Relaxed crystal structures

LiH (F-43m), relaxed in r2SCAN+rVV10:
{"group": "F-43m", "cell": {"a": 4.282}, "sites": [["Li", "4a", 0, 0, 0], ["H", "4c", 0.25, 0.25, 0.25]]}

LiH (F-43m), relaxed in HSEsol:
{"group": "F-43m", "cell": {"a": 4.252}, "sites": [["Li", "4a", 0, 0, 0], ["H", "4c", 0.25, 0.25, 0.25]]}
